Relaxed structures from a DFT study of the As vacancy at the Ga core of the 30° Shockley partial in GaAs (F-43m)

They can include metastable forms and reference structures, such as a clean host or a free molecule. Learned potentials proposed many of the starting structures, and made any amorphous part.

The defect in the perfect supercell (As287Ga288, charge +1), relaxed in r2SCAN:
575
Lattice="20.8284 -19.6372 0 20.8284 19.6372 0 0 0 16.0337" pbc="T T T"
As 20.83 -17.179 0.001
Ga 23.146 -16.362 0
As 16.199 -13.907 -0.001
As 23.142 -13.908 0
Ga 18.514 -13.089 0.001
Ga 25.457 -13.091 0.001
As 11.57 -10.635 0
As 18.513 -10.636 0
As 25.455 -10.637 -0.001
Ga 13.885 -9.817 0
Ga 20.827 -9.817 0
Ga 27.766 -9.818 0.004
As 13.885 -7.363 0
As 20.826 -7.363 0
Ga 9.257 -6.547 0
Ga 16.199 -6.545 0
Ga 23.139 -6.544 0.001
Ga 30.066 -6.524 0.022
As 9.256 -4.092 0.001
As 16.2 -4.091 0
As 23.137 -4.09 0.003
As 37.031 -4.106 0.033
Ga 4.632 -3.273 0.001
Ga 11.571 -3.275 0
Ga 18.514 -3.272 0.001
Ga 25.447 -3.269 0.005
As 4.63 -0.819 0.001
As 11.571 -0.82 0
As 18.513 -0.817 0.001
As 25.455 -0.816 -0.001
As 39.347 -0.811 0.004
Ga 0.011 0.006 0
Ga 6.945 -0.001 0
Ga 13.886 -0.003 0
Ga 20.828 0 0.001
Ga 34.686 0.011 0.023
As 6.942 2.453 0
As 13.885 2.453 0.001
As 20.828 2.455 0.001
As 27.768 2.455 0
Ga 9.257 3.268 0
Ga 16.199 3.269 0.001
Ga 23.142 3.272 0
Ga 30.079 3.28 0.005
Ga 37.026 3.277 0.004
As 9.254 5.724 0.001
As 16.199 5.726 0.002
As 23.142 5.727 0.001
As 30.083 5.732 0.003
Ga 11.569 6.533 0
Ga 18.516 6.539 0.002
Ga 25.456 6.545 0.001
Ga 32.398 6.549 0.001
As 11.565 8.994 0.005
As 18.517 8.995 0.004
As 25.456 9 0.001
Ga 13.882 9.788 -0.001
Ga 20.833 9.815 0
Ga 27.771 9.817 0.001
As 13.899 12.277 0.032
As 20.833 12.271 0.004
As 27.771 12.272 0.001
Ga 23.149 13.091 0.002
As 23.143 15.546 0.002
Ga 18.543 16.378 0
As 33.507 -4.057 1.807
Ga 19.673 -16.36 2.005
As 19.671 -13.907 2.004
As 26.612 -13.91 2.004
Ga 15.041 -13.09 2.004
Ga 21.986 -13.089 2.004
As 15.042 -10.636 2.004
As 21.985 -10.635 2.004
As 28.924 -10.638 2.005
Ga 10.414 -9.819 2.005
Ga 17.356 -9.818 2.004
Ga 24.299 -9.817 2.004
Ga 31.234 -9.819 2.009
As 10.414 -7.365 2.005
As 17.356 -7.363 2.004
As 24.299 -7.362 2.003
As 31.237 -7.364 2.003
Ga 12.728 -6.546 2.005
Ga 19.67 -6.545 2.005
Ga 26.611 -6.543 2.004
Ga 33.53 -6.497 2.008
As 5.784 -4.093 2.006
As 12.729 -4.092 2.005
As 19.671 -4.09 2.006
As 26.638 -4.09 1.989
Ga 8.1 -3.274 2.005
Ga 15.043 -3.274 2.005
Ga 21.984 -3.272 2.007
Ga 28.962 -3.268 1.983
Ga 35.815 -3.264 2.008
As 1.158 -0.816 2.006
As 8.1 -0.819 2.005
As 15.043 -0.819 2.005
As 21.986 -0.817 2.005
As 28.93 -0.82 1.993
As 35.87 -0.813 2.003
Ga 3.475 0.001 2.004
Ga 10.414 -0.002 2.004
Ga 17.356 0 2.006
Ga 24.3 0.001 2.004
Ga 31.249 -0.034 1.982
Ga 38.183 0.008 2.008
As 31.25 2.432 1.989
As 3.471 2.455 2.005
As 10.413 2.453 2.005
As 17.356 2.456 2.006
As 24.299 2.455 2.005
As 38.185 2.459 2.004
Ga 5.786 3.272 2.004
Ga 12.727 3.269 2.004
Ga 19.671 3.271 2.006
Ga 26.613 3.272 2.004
Ga 33.554 3.275 2.003
As 12.726 5.726 2.006
As 19.671 5.727 2.007
As 26.613 5.726 2.005
As 33.556 5.727 2.003
Ga 8.097 6.543 2.005
Ga 15.039 6.543 2.004
Ga 21.986 6.544 2.006
Ga 28.927 6.545 2.008
As 15.041 9.005 2.011
As 21.985 9 2.007
As 28.928 8.999 2.006
Ga 17.357 9.818 2.003
Ga 24.3 9.817 2.006
As 17.352 12.276 2.008
As 24.3 12.272 2.007
Ga 19.672 13.09 2.003
Ga 26.615 13.089 2.006
As 19.667 15.546 2.012
Ga 21.987 16.368 2.004
Ga 32.402 -3.275 3.932
Ga 20.828 -19.633 4.009
As 20.828 -17.18 4.008
Ga 23.143 -16.363 4.008
As 16.2 -13.907 4.008
As 23.142 -13.909 4.008
Ga 18.514 -13.088 4.008
Ga 25.456 -13.092 4.008
As 11.571 -10.639 4.008
As 18.514 -10.635 4.008
As 25.455 -10.637 4.008
Ga 13.885 -9.819 4.008
Ga 20.828 -9.816 4.008
Ga 27.767 -9.819 4.009
As 13.885 -7.365 4.008
As 20.83 -7.362 4.008
As 27.768 -7.365 4.007
Ga 9.257 -6.547 4.009
Ga 16.2 -6.546 4.009
Ga 23.144 -6.544 4.008
Ga 30.079 -6.548 4.009
As 9.256 -4.093 4.009
As 16.201 -4.091 4.01
As 23.157 -4.09 4.005
As 30.093 -4.094 3.996
As 37.003 -4.084 3.999
Ga 4.625 -3.272 4.009
Ga 11.571 -3.274 4.009
Ga 18.516 -3.272 4.011
Ga 25.476 -3.274 4.001
As 4.627 -0.819 4.009
As 11.571 -0.819 4.009
As 18.515 -0.817 4.01
As 25.462 -0.82 4.006
As 32.406 -0.825 3.995
As 39.339 -0.813 4.009
Ga 6.943 -0.001 4.008
Ga 13.885 -0.001 4.009
Ga 20.829 0 4.01
Ga 27.776 -0.004 4.005
Ga 34.714 0.006 4.009
As 27.775 2.45 4.006
As 6.942 2.454 4.008
As 13.884 2.455 4.009
As 20.828 2.455 4.01
As 34.714 2.458 4.007
Ga 9.256 3.271 4.008
Ga 16.197 3.275 4.009
Ga 23.143 3.272 4.01
Ga 30.093 3.254 4.001
Ga 37.027 3.278 4.009
As 9.255 5.727 4.008
As 16.195 5.734 4.011
As 23.142 5.727 4.01
As 30.089 5.713 4.005
Ga 11.567 6.545 4.009
Ga 18.511 6.547 4.008
Ga 25.457 6.543 4.01
Ga 32.399 6.544 4.008
As 11.565 9.001 4.009
As 18.509 9.004 4.01
As 25.456 8.998 4.01
Ga 13.871 9.834 4.006
Ga 20.826 9.82 4.009
Ga 27.772 9.815 4.011
As 13.87 12.294 3.999
As 20.823 12.275 4.01
As 27.771 12.271 4.01
Ga 16.186 13.101 4.009
Ga 23.14 13.092 4.009
As 23.135 15.547 4.011
Ga 18.494 16.372 4.007
Ga 19.671 -16.361 6.012
As 19.671 -13.908 6.012
As 26.612 -13.91 6.012
Ga 15.042 -13.09 6.012
Ga 21.985 -13.089 6.012
As 15.043 -10.636 6.012
As 21.985 -10.635 6.012
As 28.924 -10.638 6.012
Ga 10.414 -9.821 6.012
Ga 17.357 -9.817 6.012
Ga 24.299 -9.817 6.012
Ga 31.235 -9.816 6.012
As 10.414 -7.366 6.012
As 17.358 -7.363 6.012
As 24.3 -7.363 6.012
As 31.239 -7.362 6.012
Ga 12.728 -6.547 6.012
Ga 19.672 -6.544 6.012
Ga 26.614 -6.546 6.012
Ga 33.547 -6.528 6.012
As 5.782 -4.092 6.012
As 12.728 -4.092 6.012
As 19.68 -4.09 6.012
As 26.628 -4.092 6.012
As 33.538 -4.078 6.012
Ga 8.098 -3.274 6.012
Ga 15.042 -3.274 6.012
Ga 21.999 -3.273 6.012
Ga 28.943 -3.272 6.012
Ga 35.851 -3.27 6.012
As 1.154 -0.816 6.012
As 8.099 -0.819 6.012
As 15.042 -0.818 6.012
As 21.99 -0.819 6.012
As 28.933 -0.822 6.012
As 35.868 -0.816 6.012
Ga 3.471 0.001 6.012
Ga 10.414 -0.001 6.012
Ga 17.356 0.001 6.012
Ga 24.305 -0.003 6.012
Ga 31.247 -0.014 6.012
Ga 38.18 0.006 6.012
As 31.249 2.441 6.012
As 3.47 2.455 6.012
As 10.413 2.454 6.012
As 17.355 2.458 6.012
As 24.303 2.452 6.012
As 38.185 2.459 6.012
Ga 5.785 3.272 6.012
Ga 12.726 3.272 6.012
Ga 19.669 3.274 6.012
Ga 26.618 3.268 6.012
Ga 33.557 3.273 6.012
As 12.725 5.729 6.012
As 19.668 5.73 6.012
As 26.616 5.723 6.012
As 33.557 5.727 6.012
Ga 8.097 6.544 6.012
Ga 21.984 6.546 6.012
Ga 28.933 6.532 6.012
Ga 15.035 6.556 6.012
As 15.031 9.017 6.012
As 21.983 9.002 6.012
As 28.93 8.99 6.012
Ga 17.349 9.825 6.012
Ga 24.298 9.818 6.012
As 17.346 12.281 6.012
As 24.296 12.273 6.012
Ga 19.662 13.097 6.012
Ga 26.612 13.091 6.012
As 19.652 15.551 6.013
Ga 21.973 16.368 6.012
Ga 20.828 -19.633 8.016
As 20.828 -17.18 8.016
Ga 23.143 -16.363 8.016
As 16.2 -13.907 8.017
As 23.142 -13.909 8.017
Ga 18.514 -13.088 8.016
Ga 25.456 -13.092 8.016
As 11.571 -10.639 8.017
As 18.514 -10.635 8.017
As 25.455 -10.637 8.017
Ga 13.885 -9.819 8.016
Ga 20.828 -9.816 8.016
Ga 27.767 -9.819 8.015
As 13.885 -7.365 8.016
As 20.83 -7.362 8.017
As 27.768 -7.365 8.018
Ga 9.257 -6.547 8.016
Ga 16.2 -6.546 8.016
Ga 23.144 -6.544 8.017
Ga 30.079 -6.547 8.016
As 9.256 -4.092 8.016
As 16.201 -4.091 8.015
As 23.157 -4.09 8.02
As 30.093 -4.094 8.029
As 37.003 -4.084 8.025
Ga 4.625 -3.273 8.016
Ga 11.571 -3.274 8.016
Ga 18.516 -3.272 8.014
Ga 25.476 -3.274 8.023
As 4.627 -0.819 8.016
As 11.571 -0.819 8.016
As 18.515 -0.817 8.015
As 25.462 -0.82 8.019
As 32.405 -0.825 8.029
As 39.339 -0.813 8.016
Ga 6.943 -0.001 8.016
Ga 13.885 -0.001 8.016
Ga 20.829 0 8.015
Ga 27.776 -0.004 8.019
Ga 34.714 0.006 8.016
As 27.775 2.45 8.019
As 6.942 2.454 8.016
As 13.884 2.455 8.016
As 20.828 2.455 8.015
As 34.714 2.458 8.018
Ga 9.256 3.271 8.016
Ga 16.197 3.275 8.016
Ga 23.143 3.272 8.014
Ga 30.093 3.255 8.023
Ga 37.027 3.278 8.015
As 9.255 5.727 8.016
As 16.196 5.734 8.014
As 23.142 5.727 8.015
As 30.089 5.714 8.02
Ga 11.567 6.545 8.016
Ga 18.511 6.547 8.016
Ga 25.457 6.543 8.015
Ga 32.399 6.544 8.016
As 11.565 9.001 8.016
As 18.509 9.004 8.014
As 25.456 8.998 8.015
Ga 13.871 9.834 8.018
Ga 20.826 9.82 8.016
Ga 27.772 9.815 8.014
As 13.87 12.294 8.025
As 20.823 12.275 8.014
As 27.771 12.27 8.014
Ga 16.186 13.101 8.016
Ga 23.14 13.092 8.016
As 23.135 15.546 8.014
Ga 18.494 16.373 8.018
Ga 32.402 -3.275 8.092
Ga 19.672 -16.36 10.02
As 19.671 -13.907 10.021
As 26.612 -13.91 10.02
Ga 15.041 -13.09 10.02
Ga 21.986 -13.089 10.02
As 15.042 -10.636 10.021
As 21.985 -10.635 10.021
As 28.924 -10.638 10.02
Ga 10.414 -9.819 10.02
Ga 17.356 -9.818 10.02
Ga 24.299 -9.817 10.021
Ga 31.234 -9.819 10.016
As 10.414 -7.364 10.02
As 17.356 -7.363 10.02
As 24.299 -7.362 10.022
As 31.237 -7.364 10.022
Ga 12.728 -6.546 10.02
Ga 19.67 -6.545 10.02
Ga 26.611 -6.543 10.021
Ga 33.53 -6.497 10.017
As 5.784 -4.093 10.019
As 12.729 -4.092 10.02
As 19.671 -4.09 10.018
As 26.638 -4.09 10.035
Ga 8.1 -3.274 10.02
Ga 15.043 -3.274 10.02
Ga 21.985 -3.272 10.017
Ga 28.962 -3.268 10.042
Ga 35.816 -3.264 10.016
As 1.158 -0.816 10.019
As 8.1 -0.819 10.02
As 15.043 -0.819 10.02
As 21.986 -0.818 10.019
As 28.93 -0.819 10.031
As 35.87 -0.813 10.021
Ga 3.474 0.001 10.02
Ga 10.414 -0.003 10.02
Ga 17.357 0 10.019
Ga 24.3 0.001 10.02
Ga 31.248 -0.033 10.041
Ga 38.183 0.008 10.016
As 31.25 2.432 10.035
As 3.471 2.455 10.02
As 10.413 2.453 10.02
As 17.356 2.456 10.018
As 24.299 2.455 10.019
As 38.185 2.459 10.02
Ga 5.786 3.272 10.02
Ga 12.727 3.269 10.02
Ga 19.671 3.271 10.019
Ga 26.613 3.272 10.02
Ga 33.554 3.275 10.021
As 12.726 5.726 10.019
As 19.671 5.727 10.018
As 26.614 5.726 10.019
As 33.556 5.727 10.021
Ga 8.097 6.543 10.02
Ga 15.038 6.543 10.021
Ga 21.986 6.544 10.019
Ga 28.927 6.545 10.017
As 15.041 9.005 10.014
As 21.985 9 10.018
As 28.928 8.999 10.018
Ga 17.357 9.818 10.021
Ga 24.301 9.817 10.019
As 17.352 12.276 10.017
As 24.3 12.272 10.018
Ga 19.672 13.09 10.021
Ga 26.616 13.089 10.019
As 19.666 15.545 10.013
Ga 21.987 16.368 10.021
As 33.508 -4.057 10.216
As 20.83 -17.179 12.024
Ga 23.146 -16.362 12.025
As 16.199 -13.907 12.025
As 23.142 -13.908 12.025
Ga 18.514 -13.089 12.024
Ga 25.457 -13.091 12.024
As 11.571 -10.635 12.025
As 18.513 -10.636 12.025
As 25.455 -10.636 12.025
Ga 13.885 -9.817 12.025
Ga 20.827 -9.817 12.025
Ga 27.766 -9.818 12.021
As 13.885 -7.363 12.025
As 20.826 -7.363 12.025
As 27.764 -7.363 12.028
Ga 9.257 -6.547 12.024
Ga 16.199 -6.545 12.025
Ga 23.139 -6.545 12.024
Ga 30.066 -6.524 12.003
As 9.256 -4.092 12.024
As 16.2 -4.091 12.024
As 23.137 -4.09 12.022
As 37.03 -4.106 11.991
Ga 4.632 -3.273 12.024
Ga 11.571 -3.275 12.024
Ga 18.514 -3.272 12.024
Ga 25.447 -3.27 12.02
As 4.63 -0.819 12.024
As 11.571 -0.82 12.024
As 18.513 -0.817 12.024
As 25.455 -0.816 12.025
As 39.347 -0.811 12.02
Ga 0.011 0.006 12.024
Ga 6.945 -0.001 12.025
Ga 13.886 -0.003 12.024
Ga 20.828 0 12.024
Ga 27.769 0.001 12.036
Ga 34.687 0.011 12.002
As 6.942 2.453 12.025
As 13.885 2.453 12.024
As 20.828 2.455 12.024
As 27.768 2.455 12.025
As 34.711 2.461 12.028
Ga 9.257 3.268 12.025
Ga 16.199 3.269 12.024
Ga 23.142 3.272 12.024
Ga 30.079 3.28 12.02
Ga 37.026 3.278 12.021
As 9.254 5.724 12.024
As 16.2 5.726 12.023
As 23.142 5.727 12.024
As 30.083 5.732 12.022
Ga 11.569 6.533 12.024
Ga 18.516 6.539 12.023
Ga 25.457 6.545 12.024
Ga 32.398 6.549 12.024
As 11.565 8.994 12.02
As 18.517 8.995 12.021
As 25.456 9 12.024
Ga 13.882 9.787 12.026
Ga 20.833 9.815 12.024
Ga 27.772 9.817 12.024
As 13.899 12.277 11.993
As 20.833 12.271 12.021
As 27.771 12.272 12.024
Ga 16.227 13.072 12.043
Ga 23.149 13.091 12.023
As 23.143 15.545 12.023
Ga 18.543 16.378 12.025
As 30.121 -4.081 12.073
As 32.401 -0.854 12.073
Ga 32.462 -3.315 12.474
Ga 19.678 -16.359 14.029
As 19.67 -13.907 14.029
As 26.612 -13.91 14.029
Ga 15.042 -13.087 14.029
Ga 21.986 -13.09 14.029
As 15.042 -10.634 14.029
As 21.983 -10.637 14.029
As 28.916 -10.641 14.029
Ga 10.413 -9.818 14.029
Ga 17.357 -9.816 14.029
Ga 24.296 -9.819 14.029
As 10.413 -7.364 14.029
As 17.356 -7.363 14.029
As 24.293 -7.366 14.029
As 31.184 -7.372 14.03
Ga 33.535 -6.889 14.029
Ga 12.728 -6.546 14.029
Ga 19.67 -6.544 14.029
Ga 26.602 -6.543 14.029
As 5.785 -4.093 14.029
As 12.728 -4.092 14.029
As 19.671 -4.09 14.029
As 26.584 -4.091 14.029
Ga 8.101 -3.274 14.029
Ga 15.043 -3.274 14.029
Ga 21.984 -3.271 14.029
Ga 28.886 -3.286 14.03
Ga 36.202 -3.133 14.029
As 1.161 -0.816 14.029
As 8.1 -0.82 14.029
As 15.043 -0.819 14.029
As 21.984 -0.817 14.029
As 28.933 -0.822 14.029
As 35.86 -0.759 14.029
Ga 3.478 0.002 14.029
Ga 10.415 -0.004 14.029
Ga 17.357 -0.001 14.029
Ga 24.297 0.001 14.029
Ga 31.24 0.044 14.03
Ga 38.218 0.021 14.029
As 3.473 2.456 14.029
As 10.413 2.452 14.029
As 17.356 2.455 14.029
As 24.298 2.455 14.029
As 31.232 2.483 14.029
As 38.185 2.468 14.029
Ga 5.788 3.272 14.029
Ga 12.728 3.265 14.029
Ga 19.671 3.27 14.029
Ga 26.612 3.275 14.029
Ga 33.55 3.283 14.029
As 12.727 5.722 14.029
As 19.671 5.726 14.029
As 26.612 5.728 14.029
As 33.556 5.734 14.029
Ga 8.099 6.538 14.029
Ga 15.042 6.531 14.029
Ga 21.986 6.543 14.029
Ga 28.927 6.546 14.029
As 15.047 8.993 14.029
As 21.987 8.999 14.029
As 28.927 9 14.029
Ga 10.406 9.782 14.029
Ga 17.367 9.797 14.029
Ga 24.302 9.817 14.029
As 17.382 12.255 14.029
As 24.301 12.272 14.029
Ga 19.694 13.089 14.029
Ga 26.616 13.09 14.029
As 19.68 15.544 14.029
Ga 21.999 16.369 14.029
Ga 32.463 -3.32 15.577
As 27.764 -7.363 16.031
As 30.121 -4.081 15.986
As 32.402 -0.857 15.985
Ga 27.769 0.001 16.023
As 34.711 2.461 16.03
Ga 16.227 13.072 16.015
